Relaxed structures: Fm-3m Ag(100) on I4/mcm SrS2(112)

6 cells of Ag(100) on 1 of SrS2(112), with [011] along [11-1]; the film is strained by −0.2% and −0.4% in the plane and +0.3% along its normal. The learned potential PET-MAD placed the film on the substrate, for up to three pairs of terminations. DFT then relaxed up to 6 Å on each side of the interface, with the rest of the substrate held and the rest of the film rigid, and the same atoms of each slab alone.

The interface (Ag36S28Sr14), relaxed in r2SCAN+rVV10:
78
Lattice="5.7617 0 0 0 8.6307 0 0 0 44.8" pbc="T T F"
S 4.644 6.473 6.915
S 3.701 1.102 7.639
S 3.706 3.219 7.638
Sr 0.785 4.351 7.732
Sr 0.781 8.599 7.734
S 3.04 6.478 8.28
S 1.259 2.158 9.811
Sr 3.385 0.006 10.495
Sr 3.382 4.313 10.494
S 0.512 5.419 10.518
S 0.517 7.526 10.518
S 5.45 2.159 11.224
S 3.808 6.473 12.672
Sr 0.14 0 13.369
S 3.021 1.106 13.369
S 3.021 3.209 13.369
Sr 0.14 4.315 13.369
S 2.234 6.473 14.066
S 0.576 2.158 15.532
Sr 2.67 0 16.228
Sr 2.67 4.315 16.228
S 5.551 5.422 16.228
S 5.551 7.524 16.228
S 4.763 2.158 16.925
S 3.106 6.473 18.391
Sr 5.199 0 19.088
S 2.319 1.106 19.088
S 2.319 3.209 19.088
Sr 5.199 4.315 19.088
S 1.531 6.473 19.784
S 5.619 2.159 21.281
Sr 1.965 0.006 21.945
Sr 1.965 4.313 21.945
S 4.86 5.418 21.923
S 4.86 7.531 21.924
S 4.043 2.159 22.692
S 2.427 6.476 23.991
Sr 4.507 4.342 24.778
Sr 4.505 8.608 24.78
S 1.574 1.107 24.89
S 1.576 3.218 24.887
S 0.768 6.477 25.329
Ag 1.595 0.726 27.562
Ag 1.591 3.625 27.561
Ag 1.647 6.492 27.675
Ag 4.481 6.493 27.73
Ag 4.467 0.76 27.827
Ag 4.464 3.598 27.83
Ag 0.2 2.179 29.713
Ag 2.98 2.178 29.722
Ag 0.186 5.055 29.717
Ag 3.008 5.056 29.715
Ag 0.187 7.933 29.716
Ag 3.01 7.931 29.714
Ag 1.595 0.738 31.788
Ag 4.475 0.741 31.751
Ag 1.594 3.619 31.788
Ag 4.474 3.616 31.751
Ag 1.597 6.494 31.78
Ag 4.478 6.494 31.756
Ag 0.155 2.179 33.811
Ag 3.036 2.179 33.811
Ag 0.155 5.055 33.811
Ag 3.036 5.055 33.811
Ag 0.155 7.933 33.811
Ag 3.036 7.933 33.811
Ag 1.593 0.739 35.865
Ag 4.474 0.739 35.865
Ag 1.593 3.615 35.865
Ag 4.474 3.615 35.865
Ag 1.593 6.492 35.865
Ag 4.474 6.492 35.865
Ag 0.152 2.179 37.881
Ag 3.033 2.179 37.881
Ag 0.152 5.056 37.881
Ag 3.033 5.056 37.881
Ag 0.152 7.933 37.881
Ag 3.033 7.933 37.881

The strained slab of Fm-3m Ag(100) alone (Ag36), relaxed in r2SCAN+rVV10:
36
Lattice="5.7617 0 0 0 8.6307 0 0 0 24" pbc="T T F"
Ag 1.592 0.743 6.909
Ag 4.473 0.743 6.909
Ag 1.592 3.62 6.909
Ag 4.473 3.62 6.909
Ag 1.592 6.497 6.909
Ag 4.473 6.497 6.909
Ag 0.153 2.18 8.925
Ag 3.034 2.18 8.925
Ag 0.153 5.057 8.925
Ag 3.034 5.057 8.925
Ag 0.153 7.934 8.925
Ag 3.034 7.934 8.925
Ag 1.594 0.742 10.979
Ag 4.475 0.742 10.979
Ag 1.594 3.619 10.979
Ag 4.475 3.619 10.979
Ag 1.594 6.495 10.979
Ag 4.475 6.495 10.979
Ag 0.154 2.18 13.021
Ag 3.035 2.18 13.021
Ag 0.154 5.057 13.021
Ag 3.035 5.057 13.021
Ag 0.154 7.934 13.021
Ag 3.035 7.934 13.021
Ag 1.593 0.74 15.075
Ag 4.474 0.74 15.075
Ag 1.593 3.617 15.075
Ag 4.474 3.617 15.075
Ag 1.593 6.494 15.075
Ag 4.474 6.494 15.075
Ag 0.152 2.18 17.091
Ag 3.033 2.18 17.091
Ag 0.152 5.057 17.091
Ag 3.033 5.057 17.091
Ag 0.152 7.934 17.091
Ag 3.033 7.934 17.091
